Relaxed surfaces of Gd3AlO (Pm-3m)

Miller indices refer to the conventional cell with roughly a = 4.8 Å. A slab's termination, or an adsorbate's site, needn't be the most stable one. Unless it was free, the lattice is the bulk crystal's, which may come from another functional.

A (100) slab (4 Al, 12 Gd and 4 O atoms), relaxed in RPBE with the first 10 atoms held:
20
Lattice="6.8442 0 0 0 6.8701 0 0 0 22.6531" pbc="T T F"
Gd 1.711 1.705 10.114
Gd 5.133 1.705 10.114
O 0 3.422 10.114
Gd 1.711 5.14 10.114
Gd 5.133 5.14 10.114
O 3.422 6.857 10.114
Gd 0 3.409 12.539
Al 3.422 3.409 12.539
Al 0 6.844 12.539
Gd 3.422 6.844 12.539
Gd 3.422 0.002 7.672
Gd 0 3.437 7.672
Al 3.422 3.416 8.066
Al 0 6.851 8.066
Gd 1.709 1.671 14.959
Gd 5.135 1.671 14.959
O 0 3.387 15.012
Gd 1.713 5.106 14.959
Gd 5.131 5.106 14.959
O 3.422 6.823 15.012

A (100) slab (4 Al, 12 Gd and 4 O atoms), relaxed in RPBE with the first 10 atoms held:
20
Lattice="6.8442 0 0 0 6.8701 0 0 0 22.6531" pbc="T T F"
Gd 1.709 1.671 6.445
Gd 5.135 1.671 6.445
O 0 3.387 6.391
Gd 1.713 5.106 6.445
Gd 5.131 5.106 6.445
O 3.422 6.823 6.391
Gd 0 3.409 8.864
Al 3.422 3.409 8.864
Al 0 6.844 8.864
Gd 3.422 6.844 8.864
Gd 1.71 1.71 11.325
Gd 5.134 1.71 11.325
Gd 1.712 5.145 11.325
Gd 5.132 5.145 11.325
O 0 3.427 11.35
O 3.422 6.862 11.35
Al 3.422 3.42 13.376
Al 0 6.856 13.376
Gd 3.422 0.007 13.778
Gd 0 3.442 13.778

A (100) slab with H added as an adsorbate (4 Al, 12 Gd, 1 H and 4 O atoms, net moment 0.7 μB), relaxed in RPBE with the first 10 atoms held:
21
Lattice="6.8442 0 0 0 6.8701 0 0 0 22.6531" pbc="T T F"
Gd 3.422 0.002 6.422
Gd 0 3.437 6.422
Al 3.422 3.416 6.816
Al 0 6.851 6.816
Gd 1.711 1.705 8.864
Gd 5.133 1.705 8.864
O 0 3.422 8.864
Gd 1.711 5.14 8.864
Gd 5.133 5.14 8.864
O 3.422 6.857 8.864
Al 3.432 3.431 11.314
Al 6.825 6.847 11.278
Gd 0.033 3.393 11.367
Gd 3.4 6.84 11.367
O 6.797 3.346 13.767
Gd 5.509 5.5 13.837
O 3.385 6.803 13.765
Gd 1.296 1.251 13.892
Gd 4.713 2.107 13.904
Gd 2.127 4.668 13.94
H 2.714 2.668 14.964

A (100) slab with OH added as an adsorbate (4 Al, 12 Gd, 1 H and 5 O atoms, net moment 0.4 μB), relaxed in RPBE with the first 10 atoms held:
22
Lattice="6.8442 0 0 0 6.8701 0 0 0 22.6531" pbc="T T F"
Gd 3.422 0.002 6.422
Gd 0 3.437 6.422
Al 3.422 3.416 6.816
Al 0 6.851 6.816
Gd 1.711 1.705 8.864
Gd 5.133 1.705 8.864
O 0 3.422 8.864
Gd 1.711 5.14 8.864
Gd 5.133 5.14 8.864
O 3.422 6.857 8.864
Al 3.429 3.43 11.33
Al 6.832 6.852 11.272
Gd 0.041 3.377 11.373
Gd 3.391 6.847 11.366
O 3.388 6.793 13.749
O 6.746 3.34 13.759
Gd 5.552 5.493 13.808
Gd 4.699 2.097 13.942
Gd 1.262 1.271 13.95
Gd 2.167 4.725 13.976
O 2.697 2.666 15.263
H 2.69 2.659 16.237

A (100) slab (4 Al, 12 Gd and 4 O atoms), relaxed in RPBE with the first 10 atoms held:
20
Lattice="6.8442 0 0 0 6.8701 0 0 0 22.6531" pbc="T T F"
Gd 3.422 0.002 6.422
Gd 0 3.437 6.422
Al 3.422 3.416 6.816
Al 0 6.851 6.816
Gd 1.711 1.705 8.864
Gd 5.133 1.705 8.864
O 0 3.422 8.864
Gd 1.711 5.14 8.864
Gd 5.133 5.14 8.864
O 3.422 6.857 8.864
Gd 0.002 3.394 11.309
Gd 3.421 6.831 11.309
Al 3.424 3.405 11.464
Al 0 6.84 11.462
Gd 1.728 1.683 13.758
Gd 5.146 1.652 13.758
O 0 3.383 13.806
Gd 1.696 5.118 13.758
Gd 5.119 5.085 13.755
O 3.422 6.819 13.805

A (100) slab with N added as an adsorbate (4 Al, 12 Gd, 1 N and 4 O atoms, net moment 0.1 μB), relaxed in RPBE with the first 10 atoms held:
21
Lattice="6.8442 0 0 0 6.8701 0 0 0 22.6531" pbc="T T F"
Gd 3.422 0.002 6.422
Gd 0 3.437 6.422
Al 3.422 3.416 6.816
Al 0 6.851 6.816
Gd 1.711 1.705 8.864
Gd 5.133 1.705 8.864
O 0 3.422 8.864
Gd 1.711 5.14 8.864
Gd 5.133 5.14 8.864
O 3.422 6.857 8.864
Gd 0 3.397 11.334
Gd 3.422 6.83 11.33
Al 0 6.854 11.361
Al 3.421 3.411 11.46
O 6.843 3.385 13.811
O 3.421 6.825 13.78
Gd 1.632 1.593 13.882
Gd 5.211 1.593 13.883
Gd 1.635 5.184 13.883
Gd 5.207 5.184 13.884
N 6.842 6.822 14.365

A (100) slab with N added as an adsorbate (4 Al, 12 Gd, 1 N and 4 O atoms), relaxed in RPBE with the first 10 atoms held:
21
Lattice="6.8442 0 0 0 6.8701 0 0 0 22.6531" pbc="T T F"
Gd 3.422 0.002 6.422
Gd 0 3.437 6.422
Al 3.422 3.416 6.816
Al 0 6.851 6.816
Gd 1.711 1.705 8.864
Gd 5.133 1.705 8.864
O 0 3.422 8.864
Gd 1.711 5.14 8.864
Gd 5.133 5.14 8.864
O 3.422 6.857 8.864
Al 3.46 3.447 11.273
Gd 0 3.366 11.355
Gd 3.388 6.834 11.362
Al 6.835 6.842 11.354
O 6.818 3.419 13.764
Gd 5.47 5.434 13.822
O 3.457 6.784 13.79
Gd 4.744 2.01 13.929
Gd 2.06 4.721 13.914
Gd 1.469 1.446 14.145
N 2.979 2.953 14.777

A (100) slab with Al2Gd2 beyond the crystal's formula (6 Al, 14 Gd and 4 O atoms), relaxed in r2SCAN:
24
Lattice="6.7322 0 0 0 6.791 0 0 0 24.9417" pbc="T T F"
Gd 3.366 0.015 7.641
Gd 0 3.411 7.641
Al 3.366 3.361 8.005
Al 0 6.756 8.005
O 0 3.373 10.033
O 3.366 6.768 10.033
Gd 1.682 1.673 10.065
Gd 5.05 1.673 10.065
Gd 1.684 5.068 10.065
Gd 5.048 5.068 10.065
Gd 0 3.337 12.471
Al 3.366 3.337 12.471
Al 0 6.732 12.471
Gd 3.366 6.732 12.471
Gd 1.684 1.606 14.877
Gd 5.048 1.606 14.877
O 0 3.301 14.909
Gd 1.682 5.001 14.877
Gd 5.05 5.001 14.877
O 3.366 6.697 14.909
Al 3.366 3.313 16.937
Al 0 6.709 16.937
Gd 0 3.263 17.3
Gd 3.366 6.659 17.3

A (100) slab with Gd4O2 beyond the crystal's formula (4 Al, 16 Gd and 6 O atoms), relaxed in r2SCAN:
26
Lattice="6.7322 0 0 0 6.791 0 0 0 24.9417" pbc="T T F"
O 3.366 0.018 7.655
Gd 1.682 1.719 7.692
Gd 5.05 1.719 7.692
O 0 3.414 7.655
Gd 1.684 5.115 7.692
Gd 5.048 5.115 7.692
Al 3.366 3.354 10.021
Al 0 6.749 10.021
Gd 0 3.379 10.095
Gd 3.366 6.774 10.095
Gd 1.683 1.61 12.471
Gd 5.049 1.61 12.471
O 0 3.308 12.471
Gd 1.683 5.005 12.471
Gd 5.049 5.005 12.471
O 3.366 6.703 12.471
Gd 0 3.236 14.847
Gd 3.366 6.632 14.847
Al 3.366 3.261 14.921
Al 0 6.657 14.921
Gd 1.684 1.501 17.25
Gd 5.048 1.501 17.25
Gd 1.682 4.896 17.25
Gd 5.05 4.896 17.25
O 0 3.201 17.286
O 3.366 6.597 17.286

A (100) slab with Gd6O4 beyond the crystal's formula (8 Al, 30 Gd and 12 O atoms, net moment 17.3 μB), relaxed in r2SCAN:
50
Lattice="9.5625 0 0 0.0832 9.5621 0 0 0 24.9417" pbc="T T F"
Gd 7.586 9.56 7.544
Gd 0.16 2.816 7.561
Gd 0.201 6.794 7.631
Gd 4.763 7.236 7.648
O 2.452 2.252 7.73
Gd 4.745 2.262 7.691
O 7.279 2.373 7.706
O 7.253 7.21 7.697
O 2.444 7.286 7.734
Gd 2.178 9.56 7.74
Gd 7.072 4.805 7.771
Al 4.82 9.53 10.009
Gd 7.27 2.302 10.069
Gd 2.326 2.527 10.052
Al 4.871 4.728 10.067
Al 9.48 4.752 10.145
Gd 2.377 7.012 10.066
Gd 7.264 7.211 10.076
Al 9.621 9.495 10.103
Gd 4.737 2.343 12.379
Gd 4.768 7.119 12.372
O 2.352 2.327 12.454
O 7.136 2.334 12.466
Gd 2.37 4.719 12.471
Gd 7.151 4.719 12.471
O 2.388 7.112 12.488
O 7.166 7.104 12.476
Gd 2.411 9.5 12.471
Gd 7.193 9.5 12.471
Gd 9.535 2.319 12.569
Gd 9.565 7.096 12.563
Al 4.822 4.687 14.796
Al 4.765 9.506 14.839
Gd 7.039 2.228 14.866
Gd 2.363 2.426 14.876
Al 9.431 4.71 14.875
Gd 2.413 6.911 14.89
Gd 7.032 7.136 14.873
Al 9.565 9.471 14.933
O 2.296 2.152 17.207
O 7.049 2.228 17.245
Gd 7.231 4.633 17.171
O 7.023 7.065 17.236
O 2.288 7.187 17.212
Gd 2.645 9.44 17.202
Gd 9.539 2.203 17.294
Gd 4.539 2.644 17.311
Gd 9.557 7.177 17.251
Gd 4.579 6.622 17.381
Gd 6.799 9.44 17.398

A (100) slab with Al6Gd10 beyond the crystal's formula (12 Al, 28 Gd and 6 O atoms, net moment 0.3 μB), relaxed in r2SCAN:
46
Lattice="6.791 0 0 0 13.4644 0 0 0 24.9417" pbc="T T F"
Gd 0.035 3.366 7.422
Gd 3.407 0.024 7.636
Gd 3.407 6.708 7.636
Gd 0.013 10.098 7.601
Al 3.391 3.366 7.945
Al 6.762 0.018 7.977
Al 6.762 6.714 7.977
Al 3.358 10.098 7.992
Gd 1.672 1.722 10.008
Gd 5.073 1.711 10.017
Gd 1.672 5.01 10.008
Gd 5.073 5.021 10.017
O 3.371 6.744 10.037
Gd 1.662 8.4 10.037
Gd 5.073 8.408 10.032
O 6.769 10.098 9.96
Gd 1.662 11.797 10.037
Gd 5.073 11.789 10.032
O 3.371 13.452 10.037
Gd 6.757 10.098 12.412
Gd 3.337 0 12.471
Al 6.732 0 12.471
Al 3.309 3.366 12.488
Gd 6.708 3.366 12.53
Gd 3.337 6.732 12.471
Al 6.732 6.732 12.471
Al 3.365 10.098 12.454
O 3.303 0.012 14.905
Gd 1.601 1.676 14.91
Gd 5.012 1.668 14.905
Gd 1.601 5.056 14.91
Gd 5.012 5.064 14.905
O 3.303 6.72 14.905
Gd 1.601 8.443 14.925
Gd 5.001 8.455 14.933
Gd 5.001 11.742 14.933
Gd 1.601 11.753 14.925
O 6.696 3.366 14.981
Al 3.316 3.366 16.949
Al 6.703 6.75 16.965
Al 3.283 10.098 16.996
Al 6.703 13.447 16.965
Gd 6.661 3.366 17.341
Gd 3.266 6.756 17.306
Gd 3.266 13.44 17.306
Gd 6.639 10.098 17.52

A (100) slab with Al4Gd8 beyond the crystal's formula (12 Al, 32 Gd and 8 O atoms, net moment 34 μB), relaxed in r2SCAN:
52
Lattice="6.7322 0 0 0 13.5821 0 0 0 29.7226" pbc="T T F"
Gd 1.724 11.86 8.152
Gd 5.008 11.86 8.152
Gd 3.366 0.428 9.992
Gd 3.366 6.655 10.05
Gd 0 9.61 9.952
Gd 0 3.382 10.063
Al 0 0.013 10.191
Al 3.366 10.01 10.16
Al 0 6.559 10.445
Al 3.366 3.445 10.471
O 0 10.1 12.346
Gd 1.687 11.793 12.278
Gd 5.045 11.793 12.278
O 3.366 6.693 12.422
O 3.366 13.49 12.418
Gd 1.667 1.612 12.52
Gd 5.065 1.612 12.52
O 0 3.309 12.477
Gd 1.702 8.394 12.506
Gd 5.03 8.394 12.506
Gd 1.682 4.998 12.559
Gd 5.05 4.998 12.559
Gd 0 10.146 14.801
Al 3.366 10.113 14.78
Gd 0 3.201 14.922
Al 3.366 3.235 14.942
Al 0 6.674 14.861
Gd 3.366 6.674 14.861
Al 0 13.465 14.861
Gd 3.366 13.465 14.861
Gd 1.702 4.954 17.217
Gd 5.03 4.954 17.217
Gd 1.682 8.35 17.164
Gd 5.05 8.35 17.164
O 0 10.039 17.245
Gd 1.667 11.736 17.202
Gd 5.065 11.736 17.202
O 3.366 6.655 17.301
O 3.366 13.44 17.305
Gd 1.687 1.555 17.445
Gd 5.045 1.555 17.445
O 0 3.247 17.377
Al 0 6.788 19.278
Al 3.366 9.902 19.252
Al 0 13.334 19.531
Al 3.366 3.337 19.563
Gd 3.366 6.693 19.673
Gd 0 9.965 19.659
Gd 3.366 12.919 19.731
Gd 0 3.738 19.771
Gd 1.724 1.488 21.571
Gd 5.008 1.488 21.571

A (100) slab with Al2Gd10 beyond the crystal's formula (4 Al, 16 Gd and 2 O atoms), relaxed in r2SCAN:
22
Lattice="6.7322 0 0 0 6.791 0 0 0 24.9417" pbc="T T F"
Gd 2.075 2.298 7.365
Gd 1.291 5.693 7.365
Gd 5.399 1.458 7.742
Gd 4.699 4.854 7.742
Gd 3.212 0.011 9.993
Gd 0.154 3.407 9.993
Al 3.461 3.277 10.154
Al 6.637 6.672 10.153
Gd 1.683 1.61 12.471
Gd 5.049 1.61 12.471
O 6.727 3.307 12.471
Gd 1.683 5.005 12.471
Gd 5.049 5.005 12.471
O 3.371 6.703 12.471
Al 3.462 3.339 14.788
Al 6.637 6.734 14.788
Gd 0.154 3.209 14.949
Gd 3.212 6.604 14.949
Gd 4.699 1.761 17.2
Gd 5.399 5.156 17.2
Gd 1.291 0.922 17.577
Gd 2.075 4.318 17.577
